Relaxed structures from a DFT study of the bcc Mo(110) / about 7 Å of melt-quenched MoO2 / hcp Ru(0001) junction

They can include metastable forms and reference structures, such as a clean host or a free molecule. Learned potentials proposed many of the starting structures, and made any amorphous part.

One of the parted halves (Mo18O27Ru75), relaxed in r2SCAN with the first 30 atoms held:
120
Lattice="8.1495 0 0 1.4341 11.8579 0 0 0 40" pbc="T T F"
Ru 2.023 1.478 30.266
Ru 4.739 1.478 30.266
Ru 7.456 1.478 30.266
Ru 0.68 3.849 30.266
Ru 3.396 3.849 30.266
Ru 6.113 3.849 30.266
Ru 2.053 6.221 30.266
Ru 4.77 6.221 30.266
Ru 7.486 6.221 30.266
Ru 3.427 8.592 30.266
Ru 6.143 8.592 30.266
Ru 8.86 8.592 30.266
Ru 2.083 10.964 30.266
Ru 4.8 10.964 30.266
Ru 7.516 10.964 30.266
Ru 0.667 2.271 32.388
Ru 3.384 2.271 32.388
Ru 6.1 2.271 32.388
Ru 2.041 4.643 32.388
Ru 4.757 4.643 32.388
Ru 7.474 4.643 32.388
Ru 3.414 7.014 32.388
Ru 6.131 7.014 32.388
Ru 8.847 7.014 32.388
Ru 2.071 9.386 32.388
Ru 4.788 9.386 32.388
Ru 7.504 9.386 32.388
Ru 3.444 11.758 32.388
Ru 6.161 11.758 32.388
Ru 8.877 11.758 32.388
O 2.877 9.024 17.143
O 8.473 7.875 17.617
O 1.875 4.939 18.137
O 7.51 5.578 18.144
O 1.436 2.309 18.211
Mo 1.416 9.264 18.281
O 5.246 10.754 18.268
Mo 4.17 9.214 18.516
Mo 5.026 0.264 18.595
O 4.095 1.878 18.625
O 5.08 7.644 18.571
O 8.057 10.65 18.557
Mo 8.352 3.849 18.778
Mo 1.029 6.606 18.82
O 2.572 10.976 18.795
Mo 0.317 0.947 19.021
Mo 2.952 3.439 19.027
Mo 5.788 5.82 19.129
O 6.439 3.773 19.372
O 4.15 4.899 19.383
O 6.609 1.025 19.742
O 2.56 7.029 20.016
O 8.202 6.829 20.43
O 1.262 9.453 20.403
O 3.931 9.502 20.499
Mo 7.756 10.908 20.52
O 6.696 9.263 20.557
O 3.097 2.696 20.793
Mo 7.271 2.718 20.842
Mo 2.485 11.257 20.84
O 0.715 1.528 20.854
Mo 3.756 6.072 21.265
Mo 6.541 6.058 21.356
O 2.52 0.095 21.723
Mo 1.399 3.314 21.696
Mo 2.755 8.294 21.66
Mo 8.117 8.382 21.802
Mo 5.375 8.456 21.785
Mo 4.042 1.362 21.904
O 5.659 2.373 21.859
O 7.737 4.444 21.855
O 2.248 5.008 21.941
O 6.484 11.604 21.925
O 9.037 11.557 21.896
O 5.075 4.83 22.014
Ru 0.646 2.267 23.94
Ru 3.259 2.318 23.936
Ru 6.076 2.296 23.908
Ru 3.42 7.035 23.908
Ru 6.143 7.012 23.946
Ru 8.874 7.021 23.92
Ru 2.025 9.374 23.886
Ru 4.724 9.39 23.934
Ru 3.49 11.733 23.88
Ru 7.506 4.638 23.953
Ru 2.115 4.696 23.953
Ru 4.815 4.702 23.993
Ru 7.461 9.403 23.95
Ru 6.209 11.643 23.969
Ru 8.916 11.733 23.952
Ru 2.005 1.466 26.008
Ru 4.735 1.487 26.012
Ru 7.427 1.475 26.008
Ru 0.696 3.839 26.008
Ru 6.127 3.838 25.995
Ru 3.417 3.868 26.04
Ru 2.066 6.239 26.046
Ru 4.783 6.232 26.039
Ru 7.508 6.228 26.014
Ru 3.411 8.599 26.021
Ru 6.131 8.592 26.037
Ru 8.854 8.577 25.998
Ru 2.1 10.971 25.999
Ru 4.795 10.987 26.021
Ru 7.544 10.975 26.049
Ru 0.659 2.271 28.128
Ru 3.383 2.272 28.136
Ru 6.104 2.278 28.147
Ru 2.046 4.641 28.14
Ru 7.478 4.64 28.135
Ru 3.419 7.018 28.15
Ru 2.065 9.396 28.137
Ru 4.785 9.395 28.139
Ru 7.504 9.39 28.144
Ru 6.159 11.757 28.147
Ru 4.772 4.641 28.155
Ru 6.141 7.012 28.154
Ru 8.85 7.014 28.158
Ru 3.442 11.753 28.155
Ru 8.887 11.761 28.153

One of the parted halves (Mo18O27Ru75, net moment 1.2 μB), relaxed in r2SCAN with the first 30 atoms held:
120
Lattice="8.1495 0 0 1.4341 11.8579 0 0 0 40" pbc="T T F"
Ru 2.023 1.478 30.266
Ru 4.739 1.478 30.266
Ru 7.456 1.478 30.266
Ru 0.68 3.849 30.266
Ru 3.396 3.849 30.266
Ru 6.113 3.849 30.266
Ru 2.053 6.221 30.266
Ru 4.77 6.221 30.266
Ru 7.486 6.221 30.266
Ru 3.427 8.592 30.266
Ru 6.143 8.592 30.266
Ru 8.86 8.592 30.266
Ru 2.083 10.964 30.266
Ru 4.8 10.964 30.266
Ru 7.516 10.964 30.266
Ru 0.667 2.271 32.388
Ru 3.384 2.271 32.388
Ru 6.1 2.271 32.388
Ru 2.041 4.643 32.388
Ru 4.757 4.643 32.388
Ru 7.474 4.643 32.388
Ru 3.414 7.014 32.388
Ru 6.131 7.014 32.388
Ru 8.847 7.014 32.388
Ru 2.071 9.386 32.388
Ru 4.788 9.386 32.388
Ru 7.504 9.386 32.388
Ru 3.444 11.758 32.388
Ru 6.161 11.758 32.388
Ru 8.877 11.758 32.388
O 3.05 9.13 17.183
O 8.548 8.074 17.646
O 1.182 2.258 18.067
O 5.435 10.658 18.098
O 7.464 5.662 18.215
O 1.748 4.987 18.284
Mo 1.608 9.379 18.311
Mo 5.084 0.337 18.509
O 3.989 1.806 18.452
O 8.298 10.893 18.539
O 5.106 7.607 18.58
Mo 4.335 9.248 18.58
Mo 8.256 3.792 18.682
Mo 1.004 6.745 18.833
Mo 8.1 0.786 18.886
Mo 2.796 3.354 18.941
O 2.758 11.132 18.992
Mo 5.709 5.777 19.142
O 6.407 3.794 19.419
O 4.07 4.88 19.451
O 6.401 1.022 19.895
O 2.586 7.069 20.05
O 1.317 9.501 20.428
O 8.247 6.812 20.478
O 6.778 9.216 20.46
O 4.053 9.444 20.525
Mo 7.797 10.897 20.582
O 0.776 1.454 20.682
O 3.141 2.659 20.75
Mo 7.303 2.66 20.827
Mo 2.45 11.221 21.053
Mo 3.763 6.035 21.273
Mo 6.552 6.048 21.376
Mo 1.429 3.228 21.66
Mo 2.815 8.29 21.684
O 2.52 0.118 21.815
O 7.782 4.39 21.813
Mo 5.475 8.43 21.761
Mo 8.179 8.399 21.811
Mo 4.073 1.424 21.914
O 5.7 2.417 21.904
O 2.256 4.94 21.887
O 6.422 11.598 21.88
O 5.105 4.819 22.027
O 8.96 11.695 21.967
Ru 0.646 2.262 23.938
Ru 3.26 2.312 23.941
Ru 6.082 2.298 23.931
Ru 7.515 4.633 23.937
Ru 2.115 4.691 23.93
Ru 3.419 7.028 23.911
Ru 6.151 7.002 23.947
Ru 8.886 7.008 23.915
Ru 2.027 9.393 23.862
Ru 4.733 9.376 23.933
Ru 7.45 9.412 23.934
Ru 3.501 11.741 23.89
Ru 4.817 4.71 23.995
Ru 6.203 11.634 23.964
Ru 8.903 11.744 23.985
Ru 2.003 1.465 26.015
Ru 4.736 1.481 26.017
Ru 7.43 1.478 26.022
Ru 0.701 3.841 25.999
Ru 6.129 3.841 25.996
Ru 3.414 3.87 26.034
Ru 2.068 6.238 26.038
Ru 4.785 6.235 26.043
Ru 7.513 6.228 26.008
Ru 3.411 8.597 26.019
Ru 6.132 8.593 26.03
Ru 8.854 8.577 25.988
Ru 2.098 10.965 26.012
Ru 4.796 10.98 26.017
Ru 7.537 10.973 26.052
Ru 0.66 2.276 28.13
Ru 3.384 2.273 28.136
Ru 2.046 4.641 28.137
Ru 7.48 4.64 28.131
Ru 3.418 7.018 28.149
Ru 2.063 9.393 28.136
Ru 4.784 9.394 28.141
Ru 7.504 9.388 28.143
Ru 6.156 11.755 28.148
Ru 6.103 2.28 28.151
Ru 4.772 4.641 28.156
Ru 6.144 7.014 28.155
Ru 8.851 7.015 28.158
Ru 3.442 11.752 28.157
Ru 8.886 11.759 28.156

One of the parted halves (Mo80O24), relaxed in r2SCAN with the first 28 atoms held:
104
Lattice="8.1495 0 0 1.4341 11.8579 0 0 0 40" pbc="T T F"
Mo 1.506 0.423 6.5
Mo 4.519 1.27 6.5
Mo 7.532 2.117 6.5
Mo 2.396 2.964 6.5
Mo 5.409 3.811 6.5
Mo 8.422 4.658 6.5
Mo 3.285 5.505 6.5
Mo 6.298 6.352 6.5
Mo 1.162 7.199 6.5
Mo 4.175 8.046 6.5
Mo 7.188 8.893 6.5
Mo 2.051 9.74 6.5
Mo 5.064 10.587 6.5
Mo 8.077 11.434 6.5
Mo 0 0 8.745
Mo 3.013 0.847 8.745
Mo 6.026 1.694 8.745
Mo 0.889 2.541 8.745
Mo 3.902 3.388 8.745
Mo 6.915 4.235 8.745
Mo 1.779 5.082 8.745
Mo 4.792 5.929 8.745
Mo 7.805 6.776 8.745
Mo 2.668 7.623 8.745
Mo 5.681 8.47 8.745
Mo 8.694 9.317 8.745
Mo 3.558 10.164 8.745
Mo 6.571 11.011 8.745
Mo 1.505 0.415 10.967
Mo 4.512 1.282 10.998
Mo 7.53 2.11 10.989
Mo 2.389 2.971 10.985
Mo 5.399 3.812 10.991
Mo 8.421 4.664 10.974
Mo 3.291 5.508 10.991
Mo 6.296 6.351 10.994
Mo 1.16 7.196 10.988
Mo 4.172 8.047 10.991
Mo 7.174 8.891 10.984
Mo 2.045 9.737 11
Mo 5.053 10.581 10.982
Mo 8.06 11.432 10.989
Mo 3.032 0.851 13.206
Mo 0.893 2.532 13.172
Mo 6.909 4.224 13.226
Mo 1.778 5.056 13.235
Mo 4.789 5.924 13.247
Mo 7.799 6.772 13.22
Mo 3.584 10.143 13.237
Mo 6.583 10.996 13.232
Mo 6.026 1.678 13.263
Mo 3.908 3.385 13.294
Mo 2.678 7.583 13.269
Mo 5.692 8.448 13.268
Mo 8.707 9.284 13.257
Mo 1.45 11.837 13.252
Mo 1.484 0.371 15.347
Mo 8.432 4.615 15.313
Mo 7.587 2.087 15.444
Mo 8.025 11.32 15.442
Mo 4.426 1.237 15.533
Mo 2.353 2.859 15.494
Mo 5.491 3.789 15.452
Mo 6.391 6.232 15.488
Mo 1.142 7.027 15.504
Mo 4.175 7.936 15.484
Mo 7.221 8.809 15.542
Mo 2.038 9.586 15.464
Mo 5.073 10.584 15.5
Mo 3.24 5.396 15.572
O 5.943 2.191 16.587
O 7.996 0.488 16.658
O 2.474 8.058 16.706
O 4.69 6.468 16.79
O 5.531 9.053 16.835
O 8.577 9.896 16.755
O 3.373 10.813 16.758
O 0.679 3.374 16.935
O 7.592 7.313 17.005
O 6.445 11.676 16.972
O 3.317 2.086 17.13
O 2.797 4.795 17.586
O 5.376 4.238 17.682
Mo 2.059 11.271 18.285
Mo 3.682 3.281 18.693
Mo 1.182 3.921 18.733
Mo 4.452 5.632 18.747
Mo 5.341 0.247 18.801
Mo 5.454 8.87 18.768
Mo 7.263 7.481 18.913
O 7.102 0.093 19.362
O 5.89 10.603 19.437
O 7.771 2.854 19.518
O 0.892 5.415 19.503
O 6.31 5.894 19.498
O 3.867 7.95 19.456
O 5.008 1.914 19.572
Mo 5.914 3.804 19.597
O 2.118 2.452 19.718
O 8.751 8.467 19.689
Mo 2.301 9.203 19.718
Mo 0.663 1.047 19.841
O 2.706 10.886 20.328
O 4.324 4.582 20.457

One of the parted halves (Mo80O24, net moment 2.3 μB), relaxed in r2SCAN with the first 28 atoms held:
104
Lattice="8.1495 0 0 1.4341 11.8579 0 0 0 40" pbc="T T F"
Mo 1.506 0.423 6.5
Mo 4.519 1.27 6.5
Mo 7.532 2.117 6.5
Mo 2.396 2.964 6.5
Mo 5.409 3.811 6.5
Mo 8.422 4.658 6.5
Mo 3.285 5.505 6.5
Mo 6.298 6.352 6.5
Mo 1.162 7.199 6.5
Mo 4.175 8.046 6.5
Mo 7.188 8.893 6.5
Mo 2.051 9.74 6.5
Mo 5.064 10.587 6.5
Mo 8.077 11.434 6.5
Mo 0 0 8.745
Mo 3.013 0.847 8.745
Mo 6.026 1.694 8.745
Mo 0.889 2.541 8.745
Mo 3.902 3.388 8.745
Mo 6.915 4.235 8.745
Mo 1.779 5.082 8.745
Mo 4.792 5.929 8.745
Mo 7.805 6.776 8.745
Mo 2.668 7.623 8.745
Mo 5.681 8.47 8.745
Mo 8.694 9.317 8.745
Mo 3.558 10.164 8.745
Mo 6.571 11.011 8.745
Mo 1.505 0.415 10.966
Mo 4.511 1.279 11.001
Mo 7.53 2.107 10.988
Mo 2.387 2.97 10.985
Mo 5.398 3.811 10.989
Mo 8.421 4.661 10.973
Mo 3.291 5.508 10.99
Mo 6.296 6.352 10.993
Mo 1.158 7.197 10.986
Mo 4.17 8.047 10.99
Mo 7.174 8.894 10.985
Mo 2.044 9.738 11.001
Mo 5.054 10.579 10.984
Mo 8.06 11.432 10.99
Mo 3.029 0.846 13.211
Mo 0.896 2.529 13.175
Mo 6.907 4.223 13.221
Mo 1.777 5.056 13.23
Mo 4.79 5.921 13.244
Mo 7.801 6.774 13.211
Mo 3.581 10.144 13.233
Mo 6.583 10.992 13.247
Mo 6.026 1.674 13.262
Mo 3.907 3.385 13.29
Mo 2.683 7.582 13.266
Mo 5.698 8.451 13.272
Mo 8.704 9.287 13.256
Mo 1.45 11.834 13.257
Mo 8.424 4.618 15.307
Mo 1.48 0.356 15.359
Mo 7.588 2.09 15.436
Mo 4.412 1.228 15.523
Mo 2.352 2.868 15.498
Mo 5.481 3.782 15.452
Mo 6.399 6.234 15.475
Mo 1.129 7.023 15.489
Mo 4.202 7.941 15.471
Mo 2.031 9.573 15.458
Mo 5.066 10.562 15.516
Mo 8.032 11.322 15.46
Mo 3.228 5.398 15.567
Mo 7.23 8.805 15.57
O 8.007 0.522 16.648
O 5.933 2.175 16.563
O 2.488 8.036 16.685
O 4.704 6.462 16.762
O 8.629 9.937 16.83
O 3.335 10.763 16.764
O 0.67 3.369 16.92
O 5.553 9.052 16.875
O 7.597 7.301 17.03
O 6.406 11.65 16.957
O 3.285 2.051 17.11
O 2.773 4.787 17.57
O 5.3 4.179 17.674
Mo 1.953 11.027 18.257
Mo 3.652 3.278 18.695
Mo 1.168 3.949 18.719
Mo 4.426 5.659 18.729
Mo 5.249 0.181 18.822
Mo 5.456 8.843 18.791
Mo 7.245 7.43 18.942
O 8.49 11.827 19.24
O 3.909 7.827 19.42
O 4.975 1.91 19.54
O 7.745 2.902 19.499
O 0.882 5.451 19.478
Mo 5.888 3.819 19.592
O 6.296 5.898 19.594
O 5.892 10.528 19.587
O 2.053 2.466 19.694
Mo 2.279 9.021 19.694
Mo 0.56 1.073 19.809
O 8.677 8.38 19.798
O 2.611 10.862 20.149
O 4.198 4.487 20.413

One of the parted halves (Mo80O24, net moment 4.8 μB), relaxed in r2SCAN with the first 28 atoms held:
104
Lattice="8.1495 0 0 1.4341 11.8579 0 0 0 40" pbc="T T F"
Mo 1.506 0.423 6.5
Mo 4.519 1.27 6.5
Mo 7.532 2.117 6.5
Mo 2.396 2.964 6.5
Mo 5.409 3.811 6.5
Mo 8.422 4.658 6.5
Mo 3.285 5.505 6.5
Mo 6.298 6.352 6.5
Mo 1.162 7.199 6.5
Mo 4.175 8.046 6.5
Mo 7.188 8.893 6.5
Mo 2.051 9.74 6.5
Mo 5.064 10.587 6.5
Mo 8.077 11.434 6.5
Mo 0 0 8.745
Mo 3.013 0.847 8.745
Mo 6.026 1.694 8.745
Mo 0.889 2.541 8.745
Mo 3.902 3.388 8.745
Mo 6.915 4.235 8.745
Mo 1.779 5.082 8.745
Mo 4.792 5.929 8.745
Mo 7.805 6.776 8.745
Mo 2.668 7.623 8.745
Mo 5.681 8.47 8.745
Mo 8.694 9.317 8.745
Mo 3.558 10.164 8.745
Mo 6.571 11.011 8.745
Mo 1.504 0.416 10.966
Mo 4.51 1.279 11.002
Mo 7.529 2.107 10.989
Mo 2.387 2.969 10.986
Mo 5.398 3.81 10.989
Mo 8.42 4.66 10.974
Mo 3.291 5.508 10.99
Mo 6.295 6.352 10.993
Mo 1.157 7.196 10.985
Mo 4.171 8.046 10.989
Mo 7.174 8.894 10.984
Mo 2.044 9.738 11
Mo 5.054 10.58 10.984
Mo 8.06 11.432 10.991
Mo 3.029 0.846 13.216
Mo 0.896 2.528 13.178
Mo 6.907 4.222 13.222
Mo 1.777 5.055 13.23
Mo 4.79 5.919 13.242
Mo 7.801 6.772 13.21
Mo 3.581 10.144 13.231
Mo 6.583 10.993 13.246
Mo 6.026 1.674 13.263
Mo 3.907 3.385 13.292
Mo 2.682 7.582 13.262
Mo 5.697 8.451 13.271
Mo 8.704 9.286 13.254
Mo 1.451 11.834 13.258
Mo 8.424 4.617 15.308
Mo 1.476 0.351 15.366
Mo 7.585 2.088 15.441
Mo 4.415 1.23 15.528
Mo 2.35 2.868 15.502
Mo 5.482 3.783 15.455
Mo 6.399 6.234 15.476
Mo 1.13 7.02 15.488
Mo 4.202 7.936 15.466
Mo 2.038 9.574 15.456
Mo 5.068 10.567 15.524
Mo 8.034 11.322 15.459
Mo 3.228 5.399 15.567
Mo 7.231 8.802 15.56
O 5.934 2.176 16.57
O 8.002 0.525 16.655
O 2.49 8.033 16.679
O 4.704 6.462 16.76
O 8.619 9.921 16.817
O 3.34 10.754 16.756
O 0.672 3.367 16.917
O 5.54 9.039 16.86
O 6.409 11.646 16.943
O 7.598 7.302 17.023
O 3.284 2.053 17.111
O 2.776 4.789 17.567
O 5.306 4.188 17.672
Mo 1.925 10.952 18.265
Mo 3.656 3.287 18.697
Mo 1.171 3.952 18.721
Mo 4.431 5.666 18.731
Mo 5.289 0.201 18.817
Mo 5.433 8.838 18.781
Mo 7.246 7.443 18.939
O 8.483 11.728 19.329
O 3.914 7.81 19.441
O 4.978 1.915 19.539
O 7.745 2.915 19.501
O 0.893 5.454 19.479
O 5.833 10.549 19.493
Mo 5.894 3.829 19.59
O 6.302 5.905 19.59
O 2.065 2.482 19.695
Mo 2.269 9.001 19.738
Mo 0.566 1.069 19.79
O 8.645 8.372 19.846
O 2.657 10.861 20.146
O 4.202 4.497 20.411

One of the parted halves (Mo8O12Ru75), relaxed in r2SCAN with the first 30 atoms held:
95
Lattice="8.1495 0 0 1.4341 11.8579 0 0 0 40" pbc="T T F"
Ru 1.165 0.363 30.733
Ru 3.881 0.363 30.733
Ru 6.598 0.363 30.733
Ru 2.538 2.735 30.733
Ru 5.254 2.735 30.733
Ru 7.971 2.735 30.733
Ru 1.195 5.107 30.733
Ru 3.911 5.107 30.733
Ru 6.628 5.107 30.733
Ru 2.568 7.478 30.733
Ru 5.285 7.478 30.733
Ru 8.001 7.478 30.733
Ru 1.225 9.85 30.733
Ru 3.942 9.85 30.733
Ru 6.658 9.85 30.733
Ru 1.177 1.941 32.854
Ru 3.893 1.941 32.854
Ru 6.61 1.941 32.854
Ru 2.55 4.313 32.854
Ru 5.267 4.313 32.854
Ru 7.983 4.313 32.854
Ru 1.207 6.685 32.854
Ru 3.924 6.685 32.854
Ru 6.64 6.685 32.854
Ru 2.581 9.056 32.854
Ru 5.297 9.056 32.854
Ru 8.014 9.056 32.854
Ru 3.954 11.428 32.854
Ru 6.671 11.428 32.854
Ru 9.387 11.428 32.854
O 7.222 1.213 21.199
O 8.458 6.803 21.306
O 1.545 1.638 21.412
O 6.392 3.912 21.42
O 6.041 9.048 21.439
O 1.132 4.568 21.509
O 5.732 6.299 21.463
O 2.979 7.87 21.493
O 8.916 10.53 21.483
O 4.048 2.872 21.679
Mo 5.928 2.046 22.117
Mo 7.489 5.464 22.13
Mo 0.555 0.149 22.165
Mo 2.2 3.17 22.22
Mo 4.651 4.745 22.234
Mo 2.086 6.255 22.173
Mo 4.697 7.749 22.161
Mo 7.307 10.124 22.222
O 5.155 0.025 22.327
O 3.468 11.013 22.294
Ru 6.609 1.97 24.313
Ru 1.185 6.656 24.337
Ru 3.931 6.69 24.308
Ru 3.897 11.382 24.338
Ru 3.882 1.934 24.422
Ru 1.193 1.98 24.355
Ru 5.326 4.313 24.408
Ru 8.018 4.315 24.428
Ru 2.573 4.36 24.367
Ru 6.705 6.684 24.386
Ru 2.554 9.039 24.422
Ru 5.281 9.009 24.386
Ru 8.012 9.071 24.406
Ru 6.635 11.5 24.357
Ru 9.362 11.457 24.468
Ru 3.846 0.356 26.448
Ru 3.941 9.851 26.438
Ru 1.155 0.36 26.484
Ru 6.573 0.369 26.507
Ru 2.549 2.729 26.483
Ru 5.252 2.714 26.517
Ru 7.984 2.733 26.53
Ru 1.202 5.113 26.509
Ru 3.934 5.111 26.519
Ru 6.653 5.12 26.519
Ru 2.57 7.476 26.458
Ru 5.282 7.491 26.494
Ru 7.985 7.479 26.534
Ru 1.212 9.832 26.502
Ru 6.669 9.847 26.496
Ru 1.184 1.939 28.609
Ru 3.891 1.927 28.619
Ru 6.613 1.947 28.613
Ru 2.558 4.316 28.612
Ru 5.27 4.31 28.623
Ru 7.99 4.309 28.628
Ru 1.213 6.693 28.607
Ru 3.922 6.687 28.609
Ru 6.635 6.684 28.627
Ru 2.59 9.057 28.611
Ru 5.29 9.064 28.598
Ru 8.011 9.062 28.618
Ru 3.952 11.422 28.609
Ru 6.653 11.434 28.598
Ru 9.389 11.425 28.619
